Relaxed structures from a DFT study of the gas-phase silylation Ir(C2H4)2Cp + SiH4 → Ir(C2H4)2(SiH3) + CpH

They can include metastable forms and fragments. Learned potentials proposed many of the starting structures.

A free molecule (4 C, 11 H, 1 Ir and 1 Si atoms, singlet), relaxed in ωB97X-D3(BJ):
17
pbc="F F F"
Ir -0.717 0.124 -0.167
C 0.504 1.816 -0.27
H 1.509 1.663 0.138
H 0.505 2.215 -1.294
C -0.595 2.101 0.599
H -1.407 2.743 0.232
H -0.414 2.184 1.678
C -0.859 -1.762 -1.132
H -0.743 -2.639 -0.484
H -1.72 -1.82 -1.812
C 0.307 -1.052 -1.556
H 1.302 -1.369 -1.223
H 0.314 -0.554 -2.536
Si 0.334 -0.748 1.617
H 1.121 -1.979 1.304
H 1.27 0.206 2.285
H -0.711 -1.129 2.622

The products' complex (9 C, 17 H, 1 Ir and 1 Si atoms, singlet), relaxed in ωB97X-D3(BJ):
28
pbc="F F F"
Ir 0.112 -0.22 0.071
C -0.442 -2.15 0.912
H -0.466 -2.13 2.005
H 0.142 -2.974 0.49
C -1.532 -1.63 0.173
H -2.386 -1.19 0.696
H -1.785 -2.071 -0.796
C 1.824 -1.269 -0.748
H 2.027 -2.225 -0.26
H 2.687 -0.599 -0.811
C 0.816 -1.165 -1.739
H 0.214 -2.044 -1.992
H 0.955 -0.469 -2.572
C 0.384 0.626 2.065
H 0.349 -0.001 2.956
C 1.537 0.897 1.276
H 2.543 0.526 1.469
C 1.082 1.695 0.147
H 1.777 2.088 -0.6
C -0.15 2.463 0.631
H 0.08 3.339 1.272
C -0.725 1.269 1.396
H -1.739 1.24 1.799
Si -1.353 0.631 -1.595
H -2.593 1.263 -1.044
H -0.718 1.689 -2.442
H -1.844 -0.391 -2.568
H -0.797 2.801 -0.191

An intermediate (9 C, 17 H, 1 Ir and 1 Si atoms, singlet), relaxed in ωB97X-D3(BJ):
28
pbc="F F F"
Ir 0.252 0.378 0.337
C 1.204 2.192 -0.242
H 0.813 2.522 -1.209
H 1.158 2.946 0.548
C 2.198 1.184 -0.186
H 2.929 1.214 0.628
H 2.593 0.75 -1.11
C 0.671 -1.226 -1.274
H 0.051 -2.105 -1.095
H 1.749 -1.385 -1.197
C 0.154 -0.132 -1.933
H 0.815 0.6 -2.405
H -0.878 -0.137 -2.279
C -1.504 -0.631 1.188
H -1.334 -0.919 2.227
C -2.033 -1.559 0.199
H -1.893 -2.641 0.231
C -2.674 -0.85 -0.795
H -3.099 -1.261 -1.713
C -2.594 0.545 -0.463
H -2.997 1.366 -1.061
C -1.975 0.685 0.786
H -2.003 1.58 1.408
Si 1.751 -0.808 1.662
H 1.043 -1.85 2.463
H 0.306 1.047 1.773
H 2.791 -1.533 0.872
H 2.507 0.027 2.639
